Relaxed structures: amorphous Sb29Ge11Se35Te25

A learned potential made each cell by melting and quenching, and DFT then relaxed it at 0 K.

A cell of the glass, with its volume free (Ge11Sb28Se34Te24), relaxed in r2SCAN+rVV10:
97
Lattice="14.6918 0 0 0 14.6918 0 0 0 14.6918" pbc="T T T"
Te 9.155 13.49 0.145
Se 9.964 9.441 0.212
Sb 8.515 3.279 0.345
Ge 10.947 11.596 0.32
Te 5.855 9.42 0.687
Se 2.471 6.882 0.817
Te 10.155 5.465 1.037
Ge 3.35 9 1.371
Sb 6.214 12.457 1.654
Sb 6.315 6.402 1.802
Se 11.047 1.608 1.861
Se 13.728 4.119 2.224
Se 2.121 2.321 2.255
Se 11.809 11.895 2.503
Te 6.887 0.539 2.762
Sb 14.437 1.359 2.772
Sb 4.979 4.1 2.837
Sb 14.28 10.898 2.888
Sb 9.532 14.218 2.969
Sb 11.271 3.872 3.115
Se 0.92 13.414 3.23
Te 13.134 8.046 3.409
Sb 1.166 6.911 3.606
Se 4.412 12.226 3.611
Te 2.535 9.389 3.831
Te 8.282 11.364 3.764
Te 7.477 3.909 4.293
Te 9.719 7.139 4.434
Te 5.6 7.417 4.837
Te 3.597 0.765 4.888
Se 3.458 4.877 4.86
Ge 6.123 11.589 5.124
Se 13.823 10.989 5.419
Te 14.574 2.466 5.477
Se 9.445 0.979 5.666
Sb 6.855 1.375 5.674
Sb 0.319 13.313 5.749
Ge 2.414 2.912 5.78
Sb 10.127 9.598 5.838
Sb 12.697 6.557 5.948
Sb 7.738 6.177 6.262
Ge 5.984 9.478 6.375
Te 0.782 7.329 6.587
Se 2.446 12.084 6.647
Ge 3.735 14.043 7.08
Te 6.271 13.225 7.204
Se 8.102 9.118 7.48
Te 11.891 8.477 7.809
Se 10.271 12.255 7.787
Se 11.815 1.224 7.939
Sb 3.126 5.956 7.969
Se 2.623 3.371 8.101
Se 4.431 9.512 8.14
Sb 9.489 0.064 8.182
Se 13.339 4.473 8.204
Te 7.186 2.679 8.622
Se 5.855 6.161 9.183
Se 9.585 5.741 9.254
Se 13.877 13.058 9.393
Ge 3.631 14.68 9.484
Sb 14.12 6.535 9.612
Ge 12.558 0.265 9.971
Sb 11.435 3.968 10.03
Sb 6.078 8.58 10.072
Ge 5.716 1.179 10.158
Sb 10.826 11.779 10.326
Te 3.296 12.196 10.325
Se 1.756 1.003 10.517
Te 1.994 5.751 10.58
Sb 7.731 4.864 10.844
Se 0.107 9.761 11.089
Se 10.552 14.308 11.075
Se 13.539 1.992 11.266
Se 11.21 8.689 11.255
Se 6.944 14.157 11.297
Sb 0.915 13.352 11.397
Se 12.683 5.625 11.647
Se 8.508 11.236 11.592
Se 4.062 8.654 11.739
Se 5.075 2.566 11.992
Te 9.52 2.871 12.412
Ge 9.322 9.231 12.587
Ge 12.962 9.645 12.553
Te 7.708 7.245 12.815
Sb 1.408 8.189 13.006
Sb 4.703 10.942 12.98
Se 12.544 11.913 13.25
Sb 6.385 0.808 13.452
Sb 12.3 1.584 13.618
Se 0.912 4.18 13.583
Sb 2.141 2.043 14.342
Sb 13.09 4.366 14.3
Te 2.173 10.733 14.324
Te 0.038 0.176 14.491
Se 6.282 4.575 14.528
Te 13.675 8.165 14.527
Te 4.286 13.884 14.551

A cell of the glass, with its volume free (Ge11Sb30Se36Te26), relaxed in r2SCAN+rVV10:
103
Lattice="14.9225 0 0 0 14.9225 0 0 0 14.9225" pbc="T T T"
Te 4.609 2.002 0.181
Se 3.367 6.862 0.198
Sb 9.608 8.111 0.807
Ge 8.918 14.226 0.758
Ge 1.906 12.008 0.95
Sb 5.79 8.819 1.009
Se 7.589 10.837 1.026
Sb 2.708 3.994 1.083
Te 10.662 5.256 1.216
Sb 11.303 2.352 1.644
Se 7.464 6.948 1.703
Se 1.574 9.864 1.821
Se 6.62 14.679 1.754
Sb 0.004 0.419 1.956
Se 14.651 6.074 2.092
Sb 13.497 9.373 2.11
Te 12.775 12.147 2.065
Sb 5.862 12.283 2.396
Se 1.998 13.682 2.657
Te 5.003 4.19 2.833
Se 1.244 2.486 2.938
Se 10.049 14.666 3.012
Se 8.564 3.176 3.261
Te 10.723 8.83 3.283
Sb 9.903 11.782 3.308
Sb 12.577 5.89 3.56
Se 12.467 3.272 4.133
Se 13.652 0.184 4.257
Sb 8.047 0.817 4.364
Se 5.22 9.291 4.372
Se 7.412 12.408 4.651
Te 2.694 6.407 4.769
Sb 1.896 10.003 4.842
Te 14.075 9.285 4.899
Sb 13.342 12.418 4.873
Ge 10.201 3.449 4.984
Sb 3.685 3.175 5.209
Sb 1.398 0.123 5.337
Sb 5.508 6.596 5.27
Te 4.419 0.421 5.736
Se 10.862 12.135 5.69
Ge 6.423 10.594 5.889
Te 9.95 5.819 6.029
Te 14.474 5.418 6.132
Se 6.055 3.849 6.155
Se 9.744 1.596 6.353
Te 1.258 12.523 6.611
Se 8.111 9.425 7.069
Se 4.745 11.77 7.146
Ge 12.26 5.959 7.491
Sb 2.08 6.555 7.507
Te 0.189 1.352 7.638
Te 1.436 9.37 7.716
Se 4.942 7.036 7.863
Te 8.365 13.539 8.12
Ge 3.677 0.861 8.434
Se 12.654 12.918 8.54
Te 2.797 3.49 8.569
Te 11.872 3.573 8.572
Te 11.46 8.346 8.588
Sb 5.527 4.418 8.731
Ge 8.488 11.01 8.84
Sb 8.811 4.312 9.022
Sb 4.056 10.042 9.016
Sb 0.117 13.918 9.132
Se 6.001 1.535 9.237
Sb 11.222 14.92 9.29
Sb 5.944 13.402 9.8
Se 14.531 6.659 10.037
Se 8.397 6.639 10.113
Se 10.302 10.456 10.15
Se 6.668 10.934 10.403
Se 3.031 12.016 10.414
Sb 13.948 3.636 10.471
Ge 12.378 7.43 10.84
Se 14.594 10.559 10.773
Te 13.529 0.821 11.041
Se 2.828 7.609 11.22
Se 8.548 3.099 11.375
Te 2.698 0.828 11.56
Te 9.836 13.938 11.623
Sb 5.469 1.558 11.915
Te 5.259 4.8 12.038
Te 11.394 5.444 12.129
Ge 0.831 6.671 12.124
Ge 13.241 9.253 12.238
Se 6.427 14.055 12.292
Sb 8.068 5.5 12.428
Sb 1.791 10.619 12.357
Sb 12.373 12.838 12.547
Ge 4.349 6.993 13.037
Sb 10.954 1.35 13.061
Se 0.829 4.579 13.099
Te 6.287 8.705 13.122
Se 14.861 8.26 13.705
Te 11.495 10.426 13.772
Te 0.328 12.637 13.825
Sb 2.634 0.16 14.277
Te 4.093 12.559 14.433
Sb 13.275 5.426 14.639
Se 12.086 14.449 14.59
Se 9.032 1.734 14.83
Se 13.245 2.785 14.769

A cell of the glass, with its volume free (Ge11Sb28Se34Te24), relaxed in r2SCAN+rVV10:
97
Lattice="14.5517 0 0 0 14.5517 0 0 0 14.5517" pbc="T T T"
Te 14.47 2.186 0.034
Se 2.904 14.446 0.05
Te 8.159 9.014 0.239
Se 4.567 7.594 0.448
Se 0.957 10.059 0.62
Ge 4.336 1.725 0.708
Se 0.934 6.282 0.957
Te 10.567 1.884 1.2
Se 7.265 4.747 1.237
Se 12.037 7.655 1.44
Te 4.758 11.511 1.406
Se 3.31 3.719 1.631
Sb 12.481 3.869 1.87
Te 13.898 13.197 2.045
Sb 10.837 9.952 2.105
Ge 14.521 8.254 2.241
Te 6.12 0.732 2.321
Ge 0.22 1.078 2.405
Sb 7.017 10.262 2.619
Te 9.438 12.924 2.572
Sb 2.215 11.06 2.658
Sb 8.248 6.641 2.78
Se 2.327 0.426 3.276
Sb 9.024 2.821 3.427
Se 5.954 7.935 3.387
Se 10.672 4.825 3.606
Se 2.449 8.713 3.842
Se 13.687 2.553 3.877
Se 12.586 10.414 4.037
Sb 4.647 3.495 4.05
Sb 11.746 12.887 4.221
Te 13.696 6.226 4.905
Se 9.172 8.94 5.004
Ge 8.04 13.817 5.017
Se 7.698 5.47 5.096
Se 10.358 1.282 5.154
Sb 2.48 1.972 5.348
Se 3.54 5.602 5.332
Se 6.378 11.747 5.306
Ge 6.95 7.757 5.766
Te 0.725 11.823 5.841
Ge 1.609 9.398 5.993
Sb 11.088 6.585 6.316
Ge 8.277 10.742 6.258
Se 9.855 12.553 6.345
Te 4.095 14.382 6.269
Se 6.105 3.215 6.781
Ge 14.426 7.786 6.816
Te 3.901 9.428 7.206
Ge 4.386 4.799 7.402
Sb 9.459 2.127 7.463
Se 11.877 4.365 7.581
Se 7.664 0.129 7.833
Sb 12.81 13.343 7.759
Sb 0.42 4.048 7.927
Te 12.247 8.709 7.863
Sb 2.221 12.616 8.166
Sb 5.366 1.271 8.373
Se 0.471 14.518 8.538
Se 0.945 6.534 8.571
Se 5.477 6.526 8.61
Se 2.959 3.404 8.712
Te 7.821 10.009 8.678
Se 9.25 6.66 8.896
Te 11.407 0.891 9.037
Ge 5.776 11.798 9.138
Sb 7.442 4.918 9.635
Sb 3.102 8.436 9.725
Se 12.317 11.802 9.782
Sb 11.306 5.201 10.021
Sb 9.734 12.533 10.065
Te 1.06 10.512 10.178
Te 13.991 3.305 10.495
Se 9.674 3.283 10.754
Se 6.907 13.448 10.759
Se 3.398 13.826 10.791
Te 5.077 10.042 11.188
Se 9.298 10.394 11.56
Te 13.691 7.67 11.947
Te 2.725 5.286 12.129
Te 7.154 6.232 12.151
Sb 2.833 11.684 12.156
Se 0.101 13.44 12.284
Sb 1.857 0.817 12.383
Te 10.065 14.288 12.35
Sb 0.001 5.083 12.764
Te 5.639 2.244 13.011
Te 6.224 12.616 13.129
Sb 8.715 4.146 13.305
Se 11.158 5.144 13.529
Sb 11.273 7.783 13.469
Sb 2.316 7.707 13.805
Sb 9.266 11.705 13.779
Sb 12.826 14.121 14.083
Te 12.074 11.063 14.236
Sb 7.491 0.441 14.26
Ge 5.001 5.264 14.39

A cell of the glass, with its volume free (Ge11Sb30Se36Te26), relaxed in r2SCAN+rVV10:
103
Lattice="14.9078 0 0 0 14.9078 0 0 0 14.9078" pbc="T T T"
Sb 14.374 5.748 0.12
Te 7.538 13.368 0.078
Se 5.331 1.884 0.238
Te 2.069 13.403 0.303
Te 1.258 2.515 0.53
Se 4.868 10.098 0.514
Te 12.426 3.712 0.583
Sb 11.339 8.497 0.728
Te 8.655 4.078 0.791
Ge 2.846 8.899 0.766
Sb 14.24 10.889 0.912
Te 2.864 6.329 1.292
Sb 10.156 12.793 1.442
Te 9.03 10.195 1.638
Sb 7.234 0.91 1.696
Se 7.043 7.47 1.831
Sb 3.605 0.775 1.899
Sb 13.29 0.744 2.211
Se 10.722 1.065 2.159
Se 13.517 8.776 2.207
Se 1.924 9.811 2.774
Sb 4.117 11.287 2.857
Te 12.989 12.826 3.109
Se 5.557 14.365 3.089
Sb 11.933 4.385 3.31
Se 10.806 6.815 3.293
Sb 8.386 5.846 3.399
Te 3.276 3.441 3.73
Se 14.141 5.666 3.717
Se 8.779 13.298 3.651
Sb 4.1 6.217 3.841
Se 5.587 9.536 4.11
Se 7.058 2.778 4.153
Sb 8.604 10.685 4.582
Te 2.037 0.147 4.693
Sb 10.712 0.109 4.833
Te 13.364 1.627 5.038
Sb 0.46 12.189 5.038
Se 11.167 10.401 5.151
Se 14.841 9.599 5.364
Sb 0.237 4.131 5.541
Ge 8.903 2.078 5.594
Sb 5.006 2.518 5.801
Te 2.164 6.411 5.894
Te 8.035 7.814 5.869
Se 3.277 11.787 5.913
Se 10.032 4.108 6.185
Ge 4.25 14.138 6.166
Ge 2.136 9.118 6.37
Sb 10.72 8.345 6.648
Sb 5.299 10.191 6.681
Te 7.046 12.366 6.773
Te 5.556 4.904 7.224
Ge 1.279 0.619 7.438
Ge 12.005 2.795 7.44
Se 10.75 14.135 7.432
Te 14.505 12.762 7.742
Te 7.541 1.561 7.836
Te 13.574 5.007 7.798
Se 2.104 3.102 7.933
Sb 13.895 9.911 8.226
Se 3.272 14.49 8.571
Sb 8.325 4.248 8.698
Se 1.358 9.081 8.748
Te 9.926 10.181 8.677
Ge 2.161 12.2 9.044
Se 13.988 1.006 9.145
Sb 4.279 3.13 9.446
Sb 9.736 0.347 9.46
Se 4.9 11.31 9.748
Te 6.793 7.654 9.781
Te 10.747 2.999 9.912
Sb 0.159 3.1 10.121
Se 11.016 6.555 10.26
Sb 7.429 12.131 10.308
Se 3.627 5.34 10.675
Te 12.264 14.099 10.7
Te 13.474 10.163 11.026
Sb 10.878 9.071 11.054
Se 7.185 3.77 11.161
Ge 5.943 5.758 11.321
Se 1.148 12.843 11.331
Se 6.666 14.474 11.365
Te 2.577 1.723 11.539
Sb 5.257 9.359 11.481
Te 10.25 12.499 12.076
Se 13.49 2.707 12.52
Se 7.249 10.626 12.507
Ge 12.071 0.831 12.741
Se 0.714 5.367 12.738
Sb 10.752 5.591 12.687
Ge 8.569 14.352 12.806
Sb 2.801 11.76 12.966
Se 9.797 1.458 13.259
Sb 2.792 3.914 13.374
Se 12.798 7.11 13.402
Se 9.009 7.443 13.368
Sb 0.547 0.431 13.592
Se 5.471 6.303 13.599
Te 1.261 9.351 13.623
Se 12.084 10.733 14.387
Se 13.048 14.347 14.442
Ge 7.563 6.191 14.803

A cell of the glass, with its volume free (Ge11Sb28Se34Te24), relaxed in r2SCAN+rVV10:
97
Lattice="14.6226 0 0 0 14.6226 0 0 0 14.6226" pbc="T T T"
Se 4.036 7.352 0.03
Se 11.833 11.906 0.162
Se 4.739 0.172 0.318
Ge 14.119 11.204 0.266
Te 7.801 5.802 0.486
Se 14.038 8.856 0.515
Sb 6.636 8.293 1.229
Sb 14.038 2.805 1.438
Sb 11.508 8.948 1.372
Sb 7.35 1.244 1.646
Sb 3.796 5.356 1.869
Te 11.746 6.159 2.001
Te 0.972 12.41 1.992
Ge 10.692 0.492 2.084
Se 13.028 0.358 2.259
Se 1.685 2.544 2.649
Se 9.449 2.269 3.009
Se 6.583 11.607 3.045
Se 5.739 2.581 3.123
Sb 9.02 5.841 3.063
Te 1.431 6.414 3.119
Te 3.469 9.834 3.2
Se 9.997 13.108 3.254
Ge 7.711 13.731 3.348
Te 8.783 8.615 3.368
Se 5.563 6.081 3.701
Se 12.783 9.849 3.708
Se 3.458 13.989 3.726
Te 12.913 3.704 4.385
Sb 13.018 6.578 4.49
Ge 1.11 3.944 4.635
Ge 4.901 1.018 4.702
Sb 4.671 11.959 4.817
Sb 5.461 8.31 5.094
Sb 1.606 8.763 5.07
Sb 14.025 12.834 5.062
Sb 11.274 8.834 5.511
Te 6.961 14.393 5.765
Te 14.607 0.959 6.246
Te 3.594 2.561 6.216
Se 7.895 10.548 6.519
Te 1.416 11.571 6.625
Se 3.467 7.916 6.689
Te 11.986 12.212 6.934
Se 10.939 5.618 7.023
Te 6.976 6.511 7.027
Se 13.409 8.755 7.184
Te 0.605 5.932 7.699
Sb 2.319 0.269 7.837
Sb 8.77 8.548 7.994
Ge 0.432 3.307 8.056
Te 7.132 3.057 8.193
Sb 12.829 0.278 8.545
Se 5.201 12.7 8.541
Sb 10.305 3.459 8.605
Ge 7.28 11.581 8.574
Sb 12.707 6.642 8.659
Sb 13.952 11.115 8.74
Sb 5.395 5.091 9.061
Se 9.09 13.065 9.063
Se 0.297 13.811 9.596
Te 2.443 2.455 9.682
Te 2.453 10.143 9.785
Te 13.088 2.941 9.889
Se 11.301 9.941 9.904
Ge 7.257 1.005 10.059
Te 7.23 9.55 10.215
Te 9.745 5.392 10.54
Se 9.662 1.493 10.823
Sb 4.597 11.65 10.901
Se 2.572 6.406 11.044
Se 14.119 8.156 10.987
Sb 9.905 11.758 11.138
Se 12.051 13.26 11.113
Se 3.345 13.942 11.41
Te 6.471 5.933 11.599
Se 5.981 2.285 11.814
Sb 1.723 8.736 12.141
Ge 12.547 9.657 12.181
Se 6.985 13.251 12.182
Sb 12.55 5.611 12.379
Sb 1.16 3.599 12.533
Ge 5.271 0.23 12.648
Sb 9.211 3.366 12.563
Ge 4.117 5.846 12.737
Se 0.53 11.652 12.79
Te 10.797 7.737 13.184
Sb 12.506 14.125 13.574
Se 11.563 3.569 13.673
Se 3.51 3.744 13.701
Se 0.582 1.487 13.903
Se 7.588 9.776 13.951
Se 4.077 11.06 14.067
Te 9.839 0.294 14.21
Sb 2.407 13.147 14.151
Te 0.083 5.606 14.296
Sb 6.406 12.129 14.585

A cell of the glass, with its volume free (Ge11Sb30Se36Te26), relaxed in r2SCAN+rVV10:
103
Lattice="15.0041 0 0 0 15.0041 0 0 0 15.0041" pbc="T T T"
Sb 8.554 3.584 0.029
Se 13.742 11.226 0.003
Sb 3.335 7.355 0.312
Te 6.276 5.521 0.439
Sb 12.925 3.267 0.741
Se 1.026 8.462 1.151
Sb 1.073 11.731 1.17
Se 6.254 9.35 1.305
Se 9.605 8.028 1.431
Se 0.819 14.336 1.534
Sb 12.049 7.267 1.623
Se 11.074 4.834 1.698
Sb 10.334 0.425 1.76
Te 4.272 12.962 1.83
Sb 6.385 0.496 1.998
Te 4.207 2.261 2.364
Se 8.423 12.175 2.445
Se 12.555 1.464 2.573
Ge 6.167 11.345 2.639
Te 8.547 2.452 2.747
Sb 2.06 4.983 3.149
Te 3.838 7.319 3.098
Se 11.855 10.411 3.126
Se 0.259 11.277 3.666
Sb 2.377 14.667 3.683
Sb 14.236 5.285 3.76
Sb 9.63 9.194 3.795
Sb 13.401 13.191 3.755
Se 0.201 2.877 3.916
Sb 3.135 10.536 4.441
Se 10.403 14.786 4.421
Se 8.206 6.059 4.484
Ge 8.691 13.172 4.621
Se 5.842 10.265 4.744
Sb 13.323 9.02 4.823
Sb 5.789 5.009 5.027
Se 11.166 7.526 5.133
Se 6.672 14.233 5.252
Te 14.992 14.714 5.507
Se 11.117 3.663 5.705
Se 2.7 5.314 5.676
Ge 12.145 12.392 6.057
Ge 9.001 4.608 6.19
Se 14.512 6.013 6.246
Te 3.049 12.866 6.157
Te 3.66 1.599 6.412
Se 7.173 3.096 6.395
Se 2.187 9.055 6.368
Te 9.607 11.536 6.419
Sb 1.31 3.273 6.517
Se 13.247 10.481 7.035
Sb 5.78 12.433 6.967
Te 5.256 6.88 7.053
Sb 12.238 14.727 7.429
Sb 12.27 5.257 7.473
Sb 7.864 7.844 7.568
Te 9.477 14.746 8.209
Se 9.157 5.717 8.296
Sb 1.57 10.6 8.377
Te 13.382 2.857 8.5
Te 5.774 14.479 8.988
Te 2.319 4.413 9.1
Sb 1.318 7.573 9.216
Se 4.089 10.415 9.225
Sb 3.645 1.62 9.279
Te 6.026 4.102 9.278
Te 1.16 0.253 9.496
Te 9.912 2.181 9.508
Te 13.293 13.473 9.758
Se 6.789 8.015 9.967
Ge 14.922 4.224 10.067
Se 14.068 6.464 10.128
Se 10.474 8.712 10.266
Se 7.739 11.661 10.264
Sb 10.724 12.311 10.266
Se 13.976 9.879 10.574
Sb 7.494 2.342 10.948
Ge 8.352 9.438 11.042
Ge 4.218 11.279 11.472
Te 4.661 4.83 11.641
Se 2.207 7.91 11.624
Sb 12.434 0.627 11.687
Sb 6.138 13.215 11.75
Ge 0.947 1.059 11.984
Sb 11.795 10.221 12.003
Se 8.716 4.402 12.132
Se 14.915 3.243 12.237
Ge 0.691 9.632 12.232
Te 1.88 11.98 12.424
Te 10.317 13.966 12.526
Sb 6.881 6.22 12.705
Se 4.991 9.367 12.755
Te 3.338 0.821 12.935
Se 14.391 14.78 13.252
Se 8.738 9.17 13.371
Te 12.846 7.188 13.914
Te 11.029 2.053 14.065
Ge 6.718 10.229 14.147
Se 7.038 12.518 14.207
Te 7.027 1.205 14.277
Ge 14.595 9.073 14.355
Sb 4.35 3.209 14.545
Te 2.012 4.927 14.764
